Relaxed structures from a DFT study of these cases:
- the reaction C3H9Si* + H2O → C3H10OSi + H* at a full inhibitor layer of (dimethylamino)trimethylsilane (bound by SiMe3(NMe2) + H* → SiC3H9* + C2H7N; 2.7 per nm²) on amorphous Al2O3 with 7.2 OH per nm²
- the reaction C3H9OSi* + H2O → C3H10OSi + OH* at a full inhibitor layer of (dimethylamino)trimethylsilane (bound by SiMe3(NMe2) + H* → SiC3H9* + C2H7N; 2.7 per nm²) on amorphous Al2O3 with 7.2 OH per nm²
- H2O adsorbed on a full inhibitor layer of (dimethylamino)trimethylsilane (bound by SiMe3(NMe2) + H* → SiC3H9* + C2H7N; 2.7 per nm²) on amorphous Al2O3 with 7.2 OH per nm²

They can include metastable forms and reference structures, such as a clean host or a free molecule. Learned potentials proposed many of the starting structures, and made any amorphous part.

A slab (Al36C9H40O62Si3), relaxed in r2SCAN+rVV10 with the first 52 atoms held:
150
Lattice="10.3634 0 0 -0.0736 10.699 0 0 0 30" pbc="T T F"
H 0.559 4.656 6
H 9.607 0.713 6.199
H 5.632 10.403 6.731
O 0.467 5.129 6.829
O 9.748 10.666 6.761
H 9.216 6.821 7.071
O 5.081 10.394 7.52
H 5.85 3.325 7.611
H 1.074 0.032 7.696
O 8.667 6.339 7.703
O 9.895 2.857 7.856
O 7.309 9.059 7.923
O 7.394 1.112 8.008
O 5.21 2.731 8.013
O 2.407 3.369 8.13
Al 9.449 4.684 8.081
Al 1.776 5.05 8.104
O 2.843 6.349 8.106
Al 8.641 10.293 8.097
O 1.708 0.529 8.281
Al 1.059 2.227 8.485
Al 5.694 1.061 8.626
O 7.882 4.029 8.639
O 9.609 8.793 8.656
Al 8.473 2.212 8.85
Al 5.698 9.097 8.78
Al 8.071 7.672 8.858
O 3.776 9.044 9.201
Al 3.864 3.176 9.336
O 0.419 4.942 9.326
O 9.387 0.712 9.424
Al 3.141 7.388 9.432
O 4.031 1.361 9.509
O 6.329 7.542 9.528
Al 2.936 10.63 9.5
O 5.972 10.427 9.972
Al 6.879 4.149 10.114
O 0.801 2.328 10.245
O 5.134 4.168 10.174
Al 10.305 8.272 10.16
O 1.593 7.613 10.329
O 9.011 7.104 10.36
O 7.605 2.534 10.503
O 2.728 4.054 10.619
Al 0.226 0.58 10.739
O 4.096 6.629 10.674
Al 0.954 4.024 10.781
O 1.936 10.629 10.955
O 7.274 5.504 11.122
Al 5.875 6.843 11.183
O 9.971 9.604 11.252
Al 4.009 4.947 11.604
Al 5.891 10.123 11.638
Al 8.887 5.93 11.695
O 10.062 4.565 11.95
Al 8.043 1.808 12.105
Al 1.99 7.289 12.082
O 9.76 1.288 12.24
O 6.379 8.453 12.188
O 4.389 10.529 12.493
O 6.877 0.555 12.59
O 2.469 5.658 12.558
O 5.238 5.974 12.615
O 0.286 7.471 12.687
Al 2.551 10.404 12.673
O 4.488 3.607 12.813
Al 10.088 9.18 12.906
O 2.765 8.527 13.073
O 2.307 1.464 13.185
O 7.613 3.111 13.192
O 8.618 5.951 13.502
O 0.919 10.217 13.555
Al 0.455 1.213 13.829
Al 3.485 2.544 13.782
Al 6.006 3.338 13.802
Al 9.691 4.366 13.815
Al 7.071 8.526 13.864
Al 5.348 0.238 14.021
O 8.82 8.637 13.972
Al 2.247 5.405 14.287
Al 5.138 6.149 14.314
O 0.173 2.908 14.36
Al 9.958 7.073 14.435
O 5.04 1.909 14.493
O 0.545 5.538 14.535
H 1.597 3.354 14.823
O 2.557 3.719 14.778
O 6.494 7.16 14.79
O 6.579 9.981 14.799
O 9.325 0.853 14.907
O 6.036 4.727 14.921
O 3.5 6.55 14.866
Al 2.854 8.333 14.939
O 3.85 9.999 14.905
Al 7.64 5.653 15.084
O 1.005 8.036 15.216
O 8.634 4.197 15.36
Al 9.159 2.526 15.698
Al 7.965 10.689 15.695
O 1.563 1.066 15.779
H 3.801 10.222 15.846
O 8.857 6.781 15.937
H 1.469 0.144 16.046
H 0.97 8.005 16.182
O 7.544 1.652 16.278
H 8.541 7.619 16.323
H 1.023 1.576 16.441
O 2.979 8.461 16.72
O 8.371 9.555 16.929
H 6.928 1.935 16.955
H 0.646 5.548 17.058
H 5.739 6.84 17.129
O 10.151 2.491 17.153
H 2.073 4.539 17.363
H 4.384 5.754 17.499
H 5.738 9.7 17.608
C 1.156 4.938 17.807
C 4.941 6.627 17.846
H 1.011 9.38 17.899
H 0.582 0.368 18.15
Si 3.853 8.14 18.052
H 8.298 4.827 18.165
Si 0.047 3.551 18.379
C 4.978 9.595 18.388
Si 8.928 9.624 18.475
C 0.38 10.041 18.497
H 4.41 10.529 18.462
H 1.446 5.576 18.644
H 9.237 7.187 18.721
H 5.416 6.366 18.796
H 8.491 1.254 19.017
C 8.774 4.25 18.962
H 7.6 7.643 19.184
C 8.648 7.948 19.241
H 8.083 3.464 19.277
H 1.773 7.542 19.328
H 5.504 9.459 19.336
H 7.085 0.261 19.419
C 8.173 0.298 19.436
H 1.837 2.215 19.468
H 0.762 10.003 19.52
C 2.774 7.9 19.571
C 0.897 2.67 19.792
H 8.912 4.922 19.812
H 2.659 8.836 20.121
H 0.277 1.881 20.223
H 3.231 7.176 20.25
H 8.947 7.935 20.292
H 8.493 0.279 20.482
H 1.134 3.381 20.587

A slab (Al36C9H38O61Si3), relaxed in r2SCAN+rVV10 with the first 52 atoms held:
147
Lattice="10.3634 0 0 -0.0736 10.699 0 0 0 30" pbc="T T F"
H 0.559 4.656 6
H 9.607 0.713 6.199
H 5.632 10.403 6.731
O 0.467 5.129 6.829
O 9.748 10.666 6.761
H 9.216 6.821 7.071
O 5.081 10.394 7.52
H 5.85 3.325 7.611
H 1.074 0.032 7.696
O 8.667 6.339 7.703
O 9.895 2.857 7.856
O 7.309 9.059 7.923
O 7.394 1.112 8.008
O 5.21 2.731 8.013
O 2.407 3.369 8.13
Al 9.449 4.684 8.081
Al 1.776 5.05 8.104
O 2.843 6.349 8.106
Al 8.641 10.293 8.097
O 1.708 0.529 8.281
Al 1.059 2.227 8.485
Al 5.694 1.061 8.626
O 7.882 4.029 8.639
O 9.609 8.793 8.656
Al 8.473 2.212 8.85
Al 5.698 9.097 8.78
Al 8.071 7.672 8.858
O 3.776 9.044 9.201
Al 3.864 3.176 9.336
O 0.419 4.942 9.326
O 9.387 0.712 9.424
Al 3.141 7.388 9.432
O 4.031 1.361 9.509
O 6.329 7.542 9.528
Al 2.936 10.63 9.5
O 5.972 10.427 9.972
Al 6.879 4.149 10.114
O 0.801 2.328 10.245
O 5.134 4.168 10.174
Al 10.305 8.272 10.16
O 1.593 7.613 10.329
O 9.011 7.104 10.36
O 7.605 2.534 10.503
O 2.728 4.054 10.619
Al 0.226 0.58 10.739
O 4.096 6.629 10.674
Al 0.954 4.024 10.781
O 1.936 10.629 10.955
O 7.274 5.504 11.122
Al 5.875 6.843 11.183
O 9.971 9.604 11.252
Al 4.009 4.947 11.604
Al 5.889 10.119 11.639
Al 8.887 5.931 11.695
O 10.051 4.546 11.949
Al 8.012 1.816 12.089
Al 1.994 7.271 12.089
O 9.741 1.322 12.217
O 6.378 8.45 12.186
O 4.391 10.53 12.495
O 6.89 0.547 12.581
O 2.472 5.647 12.567
O 5.24 5.965 12.614
O 0.277 7.443 12.678
Al 2.555 10.391 12.704
O 4.509 3.569 12.77
Al 10.089 9.138 12.897
O 2.742 8.53 13.077
O 7.621 3.118 13.178
O 2.299 1.43 13.318
O 8.615 5.943 13.5
O 0.879 10.222 13.545
Al 0.398 1.204 13.718
Al 3.482 2.591 13.826
Al 6.005 3.334 13.786
Al 9.678 4.372 13.803
Al 7.068 8.516 13.865
Al 5.341 0.242 14.035
O 8.818 8.638 13.974
O 0.29 2.915 14.349
Al 2.268 5.357 14.318
Al 5.132 6.139 14.316
O 5.058 1.913 14.499
O 0.545 5.517 14.518
Al 9.97 7.051 14.452
H 1.238 3.254 14.672
O 2.607 3.733 14.794
O 6.496 7.147 14.78
O 6.598 9.988 14.793
O 9.405 0.917 14.945
O 6.045 4.717 14.916
O 3.503 6.561 14.857
O 3.816 10.033 14.885
Al 2.855 8.319 14.956
Al 7.638 5.637 15.08
O 1.006 8.023 15.216
O 8.647 4.154 15.322
Al 8.029 10.659 15.667
Al 9.156 2.527 15.836
H 3.725 10.278 15.818
O 8.858 6.748 15.932
H 0.931 8.099 16.177
O 7.576 1.593 16.313
H 8.557 7.582 16.341
O 3.032 8.45 16.712
O 8.47 9.504 16.867
H 6.925 1.821 16.978
H 0.693 5.569 17.051
O 10.112 2.618 17.249
H 6.197 7.886 17.198
H 5.254 10.623 17.439
H 2.126 4.618 17.47
H 1.212 9.684 17.557
H 0.581 0.611 17.669
H 5.203 6.485 17.655
C 1.188 5.024 17.859
C 5.483 7.508 17.931
H 3.713 0.364 18.044
Si 3.954 8.58 18.039
C 0.554 10.328 18.144
C 4.487 10.384 18.185
H 8.319 4.934 18.33
Si 9.208 9.623 18.343
Si 0.076 3.65 18.465
H 9.904 7.236 18.471
H 1.427 5.733 18.654
H 5.986 7.458 18.901
H 8.235 1.052 19.073
C 8.827 4.356 19.108
C 9.304 7.916 19.079
H 1.025 10.463 19.122
H 8.315 7.465 19.19
H 4.917 10.611 19.164
H 8.155 3.556 19.432
C 8.274 0.031 19.462
H 1.867 2.282 19.514
C 3.028 8.062 19.577
H 1.999 8.42 19.594
H 7.179 10.361 19.572
H 3.005 6.972 19.653
C 0.935 2.74 19.853
H 8.978 5.023 19.959
H 9.762 7.955 20.072
H 0.305 1.947 20.263
H 8.718 0.08 20.46
H 3.53 8.438 20.473
H 1.178 3.428 20.666

A slab (Al36C6H30O61Si2), relaxed in r2SCAN+rVV10 with the first 52 atoms held:
135
Lattice="10.3634 0 0 -0.0736 10.699 0 0 0 30" pbc="T T F"
H 0.559 4.656 6
H 9.607 0.713 6.199
H 5.632 10.403 6.731
O 0.467 5.129 6.829
O 9.748 10.666 6.761
H 9.216 6.821 7.071
O 5.081 10.394 7.52
H 5.85 3.325 7.611
H 1.074 0.032 7.696
O 8.667 6.339 7.703
O 9.895 2.857 7.856
O 7.309 9.059 7.923
O 7.394 1.112 8.008
O 5.21 2.731 8.013
O 2.407 3.369 8.13
Al 9.449 4.684 8.081
Al 1.776 5.05 8.104
O 2.843 6.349 8.106
Al 8.641 10.293 8.097
O 1.708 0.529 8.281
Al 1.059 2.227 8.485
Al 5.694 1.061 8.626
O 7.882 4.029 8.639
O 9.609 8.793 8.656
Al 8.473 2.212 8.85
Al 5.698 9.097 8.78
Al 8.071 7.672 8.858
O 3.776 9.044 9.201
Al 3.864 3.176 9.336
O 0.419 4.942 9.326
O 9.387 0.712 9.424
Al 3.141 7.388 9.432
O 4.031 1.361 9.509
O 6.329 7.542 9.528
Al 2.936 10.63 9.5
O 5.972 10.427 9.972
Al 6.879 4.149 10.114
O 0.801 2.328 10.245
O 5.134 4.168 10.174
Al 10.305 8.272 10.16
O 1.593 7.613 10.329
O 9.011 7.104 10.36
O 7.605 2.534 10.503
O 2.728 4.054 10.619
Al 0.226 0.58 10.739
O 4.096 6.629 10.674
Al 0.954 4.024 10.781
O 1.936 10.629 10.955
O 7.274 5.504 11.122
Al 5.875 6.843 11.183
O 9.971 9.604 11.252
Al 4.009 4.947 11.604
Al 5.885 10.12 11.64
Al 8.889 5.93 11.695
O 10.056 4.549 11.95
Al 8.01 1.815 12.089
Al 1.996 7.274 12.088
O 9.739 1.322 12.218
O 6.377 8.451 12.187
O 4.391 10.533 12.5
O 6.888 0.545 12.583
O 2.473 5.65 12.566
O 5.239 5.966 12.613
O 0.28 7.44 12.679
Al 2.555 10.397 12.7
O 4.507 3.569 12.77
Al 10.094 9.136 12.898
O 2.741 8.536 13.075
O 7.615 3.118 13.174
O 2.305 1.43 13.324
O 8.622 5.94 13.5
O 0.878 10.228 13.542
Al 0.394 1.208 13.721
Al 3.487 2.591 13.833
Al 6.003 3.338 13.783
Al 9.686 4.374 13.807
Al 7.072 8.521 13.864
Al 5.355 0.244 14.037
O 8.821 8.638 13.973
O 0.302 2.921 14.331
Al 2.273 5.358 14.314
Al 5.133 6.144 14.315
O 5.065 1.915 14.5
O 0.553 5.518 14.539
Al 9.972 7.051 14.458
H 1.243 3.253 14.658
O 2.62 3.74 14.801
O 6.499 7.15 14.775
O 6.615 9.993 14.798
O 6.045 4.722 14.914
O 3.504 6.568 14.858
O 3.853 10.014 14.899
O 9.406 0.927 14.956
Al 2.854 8.325 14.951
Al 7.639 5.637 15.076
O 1.001 8.039 15.206
O 8.645 4.148 15.316
Al 8.047 10.645 15.681
H 3.781 10.224 15.842
Al 9.139 2.529 15.861
O 8.855 6.744 15.927
H 0.911 8.176 16.159
H 8.554 7.579 16.333
O 7.592 1.566 16.361
O 3.009 8.468 16.709
O 8.491 9.471 16.863
H 6.981 1.771 17.07
H 6.12 7.789 17.191
O 10.08 2.62 17.293
H 0.138 3.449 17.519
H 5.141 6.357 17.577
H 1.196 9.826 17.604
H 5.228 10.506 17.705
H 0.455 0.678 17.899
C 5.41 7.366 17.906
Si 3.888 8.444 18.072
H 3.684 0.209 18.321
H 10.107 7.18 18.339
C 0.493 10.35 18.256
Si 9.201 9.511 18.357
C 4.446 10.208 18.414
H 8.448 7.207 18.928
H 5.919 7.272 18.871
C 9.397 7.748 18.945
H 8.049 0.781 19.236
H 0.951 10.401 19.249
H 2.55 6.764 19.291
H 4.864 10.331 19.415
C 2.873 7.788 19.494
C 8.113 10.443 19.553
H 1.98 8.386 19.677
H 7.132 9.977 19.655
H 9.766 7.736 19.974
H 3.461 7.771 20.416
H 8.574 10.471 20.544

A slab (Al36C9H40O62Si3), relaxed in r2SCAN+rVV10 with the first 52 atoms held:
150
Lattice="10.3634 0 0 -0.0736 10.699 0 0 0 30" pbc="T T F"
H 0.559 4.656 6
H 9.607 0.713 6.199
H 5.632 10.403 6.731
O 0.467 5.129 6.829
O 9.748 10.666 6.761
H 9.216 6.821 7.071
O 5.081 10.394 7.52
H 5.85 3.325 7.611
H 1.074 0.032 7.696
O 8.667 6.339 7.703
O 9.895 2.857 7.856
O 7.309 9.059 7.923
O 7.394 1.112 8.008
O 5.21 2.731 8.013
O 2.407 3.369 8.13
Al 9.449 4.684 8.081
Al 1.776 5.05 8.104
O 2.843 6.349 8.106
Al 8.641 10.293 8.097
O 1.708 0.529 8.281
Al 1.059 2.227 8.485
Al 5.694 1.061 8.626
O 7.882 4.029 8.639
O 9.609 8.793 8.656
Al 8.473 2.212 8.85
Al 5.698 9.097 8.78
Al 8.071 7.672 8.858
O 3.776 9.044 9.201
Al 3.864 3.176 9.336
O 0.419 4.942 9.326
O 9.387 0.712 9.424
Al 3.141 7.388 9.432
O 4.031 1.361 9.509
O 6.329 7.542 9.528
Al 2.936 10.63 9.5
O 5.972 10.427 9.972
Al 6.879 4.149 10.114
O 0.801 2.328 10.245
O 5.134 4.168 10.174
Al 10.305 8.272 10.16
O 1.593 7.613 10.329
O 9.011 7.104 10.36
O 7.605 2.534 10.503
O 2.728 4.054 10.619
Al 0.226 0.58 10.739
O 4.096 6.629 10.674
Al 0.954 4.024 10.781
O 1.936 10.629 10.955
O 7.274 5.504 11.122
Al 5.875 6.843 11.183
O 9.971 9.604 11.252
Al 4.009 4.947 11.604
Al 5.895 10.119 11.633
Al 8.888 5.929 11.693
O 10.062 4.564 11.95
Al 8.038 1.809 12.105
Al 1.991 7.288 12.081
O 9.754 1.287 12.242
O 6.38 8.452 12.186
O 4.394 10.537 12.471
O 6.876 0.552 12.596
O 2.472 5.66 12.566
O 5.237 5.974 12.616
O 0.286 7.469 12.685
Al 2.56 10.409 12.682
O 4.482 3.61 12.813
Al 10.091 9.179 12.905
O 2.767 8.526 13.067
O 2.301 1.473 13.185
O 7.601 3.112 13.188
O 8.618 5.948 13.499
O 0.921 10.218 13.558
Al 0.45 1.212 13.824
Al 3.48 2.551 13.784
Al 5.999 3.35 13.8
Al 9.689 4.363 13.816
Al 7.07 8.528 13.862
Al 5.358 0.253 14
O 8.818 8.639 13.968
Al 2.248 5.416 14.298
Al 5.131 6.16 14.315
O 0.167 2.902 14.36
Al 9.953 7.068 14.432
O 5.041 1.917 14.492
O 0.542 5.533 14.537
H 1.599 3.361 14.833
O 2.557 3.725 14.788
O 6.494 7.16 14.783
O 6.568 9.98 14.804
O 3.8 10.061 14.849
O 9.331 0.841 14.925
O 6.024 4.734 14.927
O 3.498 6.568 14.88
Al 2.841 8.358 14.932
Al 7.635 5.653 15.079
O 0.996 8.029 15.21
O 8.622 4.188 15.354
Al 9.161 2.521 15.702
H 3.639 10.415 15.735
Al 7.966 10.67 15.706
O 1.574 1.053 15.799
O 8.853 6.773 15.928
H 1.392 0.141 16.062
H 0.972 7.999 16.177
O 7.557 1.633 16.305
H 8.54 7.609 16.319
H 1.056 1.598 16.448
O 2.937 8.529 16.699
H 6.883 1.942 16.909
O 8.371 9.506 16.919
H 0.593 5.529 17.045
O 10.166 2.521 17.148
H 6.121 8.104 17.169
H 5.067 0.114 17.546
H 2.033 4.633 17.562
H 5.223 6.65 17.653
C 1.051 4.997 17.882
C 5.434 7.694 17.91
H 0.99 9.643 17.871
Si 3.841 8.66 18.041
H 3.419 0.404 18.13
H 8.16 4.755 18.092
H 0.353 0.549 18.165
C 4.238 10.488 18.273
Si 10.322 3.573 18.397
H 9.731 7.139 18.486
Si 8.946 9.494 18.462
C 0.3 10.212 18.501
H 1.208 5.703 18.701
C 8.622 4.179 18.897
H 5.942 7.69 18.879
H 7.967 3.337 19.139
H 8.072 7.232 19.053
C 9.037 7.739 19.078
H 7.822 0.836 19.212
H 4.709 0.016 19.265
H 3.036 6.889 19.55
C 2.948 7.978 19.538
H 0.711 10.204 19.514
H 1.698 2.257 19.602
H 1.887 8.226 19.562
H 6.829 10.081 19.622
C 7.833 10.505 19.571
H 8.668 4.823 19.777
C 0.74 2.714 19.861
H 9.394 7.728 20.112
H 0.096 1.929 20.266
H 3.4 8.351 20.461
H 8.231 10.544 20.588
H 0.925 3.438 20.66

A slab (Al36C9H40O62Si3), relaxed in r2SCAN+rVV10 with the first 52 atoms held:
150
Lattice="10.3634 0 0 -0.0736 10.699 0 0 0 30" pbc="T T F"
H 0.559 4.656 6
H 9.607 0.713 6.199
H 5.632 10.403 6.731
O 0.467 5.129 6.829
O 9.748 10.666 6.761
H 9.216 6.821 7.071
O 5.081 10.394 7.52
H 5.85 3.325 7.611
H 1.074 0.032 7.696
O 8.667 6.339 7.703
O 9.895 2.857 7.856
O 7.309 9.059 7.923
O 7.394 1.112 8.008
O 5.21 2.731 8.013
O 2.407 3.369 8.13
Al 9.449 4.684 8.081
Al 1.776 5.05 8.104
O 2.843 6.349 8.106
Al 8.641 10.293 8.097
O 1.708 0.529 8.281
Al 1.059 2.227 8.485
Al 5.694 1.061 8.626
O 7.882 4.029 8.639
O 9.609 8.793 8.656
Al 8.473 2.212 8.85
Al 5.698 9.097 8.78
Al 8.071 7.672 8.858
O 3.776 9.044 9.201
Al 3.864 3.176 9.336
O 0.419 4.942 9.326
O 9.387 0.712 9.424
Al 3.141 7.388 9.432
O 4.031 1.361 9.509
O 6.329 7.542 9.528
Al 2.936 10.63 9.5
O 5.972 10.427 9.972
Al 6.879 4.149 10.114
O 0.801 2.328 10.245
O 5.134 4.168 10.174
Al 10.305 8.272 10.16
O 1.593 7.613 10.329
O 9.011 7.104 10.36
O 7.605 2.534 10.503
O 2.728 4.054 10.619
Al 0.226 0.58 10.739
O 4.096 6.629 10.674
Al 0.954 4.024 10.781
O 1.936 10.629 10.955
O 7.274 5.504 11.122
Al 5.875 6.843 11.183
O 9.971 9.604 11.252
Al 4.009 4.947 11.604
Al 5.882 10.12 11.644
Al 8.884 5.93 11.719
O 10.058 4.552 11.953
Al 8.013 1.818 12.092
Al 2.002 7.283 12.08
O 9.732 1.31 12.207
O 6.368 8.449 12.198
O 4.384 10.535 12.521
O 6.869 0.562 12.586
O 2.479 5.651 12.556
O 5.243 5.965 12.608
O 0.292 7.454 12.667
Al 2.546 10.389 12.689
O 4.504 3.588 12.8
Al 10.097 9.154 12.9
O 2.761 8.528 13.079
O 7.635 3.113 13.198
O 2.306 1.437 13.308
O 8.621 5.946 13.531
O 0.895 10.24 13.526
Al 0.384 1.23 13.718
Al 3.515 2.547 13.795
Al 6.027 3.342 13.807
Al 9.658 4.36 13.835
Al 7.079 8.491 13.874
Al 5.368 0.224 14.047
O 8.823 8.644 13.958
Al 2.26 5.391 14.286
Al 5.171 6.137 14.305
O 0.206 2.894 14.369
Al 9.972 7.042 14.409
O 5.061 1.903 14.506
O 0.561 5.513 14.524
H 1.609 3.341 14.816
O 2.576 3.707 14.795
O 6.496 7.154 14.835
O 6.624 9.975 14.791
O 6.019 4.705 14.934
O 3.523 6.529 14.853
O 9.446 0.837 14.955
Al 2.872 8.304 14.958
O 3.894 9.954 14.952
O 1.033 8.03 15.174
Al 7.628 5.647 15.327
O 8.659 4.171 15.389
Al 8.049 10.642 15.664
Al 9.242 2.514 15.762
O 8.963 6.836 15.925
H 3.896 10.095 15.911
H 0.921 8.087 16.132
O 7.604 1.593 16.257
H 8.663 7.683 16.311
O 3.026 8.366 16.744
H 6.956 1.839 16.917
O 8.472 9.499 16.888
H 0.174 5.634 17.137
H 1.764 4.884 17.245
H 4.45 5.654 17.22
O 7.101 5.678 17.211
O 10.101 2.542 17.264
H 6.114 8.615 17.272
H 6.27 5.307 17.535
H 0.644 0.455 17.624
H 1.206 9.498 17.692
C 0.86 5.122 17.813
H 7.798 5.526 17.862
H 5.271 9.967 18.036
Si 3.847 7.949 18.076
C 5.458 8.888 18.101
C 4.226 6.101 18.194
C 0.556 10.22 18.19
Si 9.161 9.653 18.375
Si 0.104 3.549 18.474
H 3.386 5.545 18.608
H 1.14 5.807 18.618
H 9.625 7.232 18.613
H 8.429 1.207 18.944
H 8.004 3.765 18.87
H 5.063 5.966 18.888
H 6.007 8.72 19.03
H 2.219 2.428 19.133
C 9.086 7.977 19.202
H 0.996 10.423 19.168
H 8.052 7.64 19.318
C 8.325 0.223 19.405
C 8.904 3.983 19.454
H 7.189 10.697 19.515
H 1.901 7.972 19.648
C 1.314 2.752 19.654
C 2.928 8.343 19.657
H 8.882 5.03 19.77
H 2.893 9.416 19.855
H 0.881 1.877 20.143
H 9.541 8.004 20.196
H 8.759 0.286 20.408
H 8.82 3.378 20.361
H 1.611 3.458 20.435
H 3.446 7.868 20.496

A slab (Al36C9H38O61Si3), relaxed in r2SCAN+rVV10 with the first 52 atoms held:
147
Lattice="10.3634 0 0 -0.0736 10.699 0 0 0 30" pbc="T T F"
H 0.559 4.656 6
H 9.607 0.713 6.199
H 5.632 10.403 6.731
O 0.467 5.129 6.829
O 9.748 10.666 6.761
H 9.216 6.821 7.071
O 5.081 10.394 7.52
H 5.85 3.325 7.611
H 1.074 0.032 7.696
O 8.667 6.339 7.703
O 9.895 2.857 7.856
O 7.309 9.059 7.923
O 7.394 1.112 8.008
O 5.21 2.731 8.013
O 2.407 3.369 8.13
Al 9.449 4.684 8.081
Al 1.776 5.05 8.104
O 2.843 6.349 8.106
Al 8.641 10.293 8.097
O 1.708 0.529 8.281
Al 1.059 2.227 8.485
Al 5.694 1.061 8.626
O 7.882 4.029 8.639
O 9.609 8.793 8.656
Al 8.473 2.212 8.85
Al 5.698 9.097 8.78
Al 8.071 7.672 8.858
O 3.776 9.044 9.201
Al 3.864 3.176 9.336
O 0.419 4.942 9.326
O 9.387 0.712 9.424
Al 3.141 7.388 9.432
O 4.031 1.361 9.509
O 6.329 7.542 9.528
Al 2.936 10.63 9.5
O 5.972 10.427 9.972
Al 6.879 4.149 10.114
O 0.801 2.328 10.245
O 5.134 4.168 10.174
Al 10.305 8.272 10.16
O 1.593 7.613 10.329
O 9.011 7.104 10.36
O 7.605 2.534 10.503
O 2.728 4.054 10.619
Al 0.226 0.58 10.739
O 4.096 6.629 10.674
Al 0.954 4.024 10.781
O 1.936 10.629 10.955
O 7.274 5.504 11.122
Al 5.875 6.843 11.183
O 9.971 9.604 11.252
Al 4.009 4.947 11.604
Al 5.879 10.119 11.639
Al 8.89 5.925 11.7
O 10.065 4.553 11.952
Al 8.003 1.815 12.093
Al 1.999 7.282 12.085
O 9.724 1.308 12.205
O 6.372 8.454 12.19
O 4.383 10.543 12.497
O 6.87 0.549 12.59
O 2.476 5.651 12.566
O 5.24 5.968 12.613
O 0.292 7.453 12.683
Al 2.548 10.396 12.699
O 4.488 3.601 12.809
Al 10.096 9.151 12.902
O 2.756 8.53 13.08
O 7.596 3.116 13.173
O 2.293 1.445 13.297
O 8.63 5.943 13.504
O 0.89 10.238 13.536
Al 0.369 1.225 13.722
Al 3.498 2.553 13.794
Al 6.008 3.344 13.811
Al 9.706 4.354 13.825
Al 7.078 8.524 13.866
Al 5.362 0.241 14.03
O 8.826 8.629 13.967
Al 2.262 5.401 14.303
Al 5.149 6.152 14.314
O 0.21 2.889 14.361
Al 9.968 7.059 14.448
O 5.05 1.914 14.5
O 0.558 5.526 14.535
H 1.619 3.345 14.85
O 2.578 3.715 14.804
O 6.509 7.153 14.78
O 6.605 9.987 14.802
O 9.414 0.844 14.949
O 6.039 4.728 14.93
O 3.513 6.549 14.861
O 3.836 10.033 14.894
Al 2.863 8.332 14.957
Al 7.653 5.64 15.09
O 1.018 8.027 15.212
O 8.642 4.17 15.337
Al 8.022 10.664 15.701
Al 9.231 2.525 15.762
H 3.771 10.258 15.833
O 8.867 6.765 15.935
H 0.94 8.094 16.174
O 7.597 1.621 16.283
H 8.563 7.599 16.342
O 3.047 8.439 16.71
O 8.426 9.498 16.905
H 6.992 1.886 16.977
H 0.688 5.549 17.046
O 10.139 2.591 17.221
H 6.21 7.841 17.243
H 2.135 4.643 17.526
H 5.279 10.581 17.503
H 5.177 6.439 17.607
H 1.182 9.635 17.567
H 0.572 0.569 17.676
C 1.167 5.019 17.872
C 5.468 7.442 17.938
H 3.727 0.315 18.084
Si 3.953 8.536 18.052
C 0.537 10.288 18.157
C 4.498 10.333 18.232
H 8.298 4.875 18.304
Si 0.069 3.617 18.447
Si 9.18 9.613 18.373
H 9.831 7.215 18.505
H 1.356 5.736 18.674
H 5.94 7.337 18.918
H 8.253 1.067 19.081
C 8.809 4.304 19.085
C 9.251 7.907 19.12
H 1.019 10.421 19.13
H 8.256 7.475 19.243
H 4.91 10.544 19.221
H 8.145 3.498 19.409
C 8.278 0.053 19.488
H 1.872 2.27 19.5
H 3 6.914 19.649
C 3.001 8.003 19.569
H 1.964 8.339 19.558
H 7.177 10.403 19.614
C 0.934 2.716 19.839
H 8.953 4.974 19.935
H 9.723 7.942 20.106
H 0.314 1.916 20.248
H 8.732 0.112 20.48
H 3.472 8.394 20.475
H 1.17 3.406 20.653
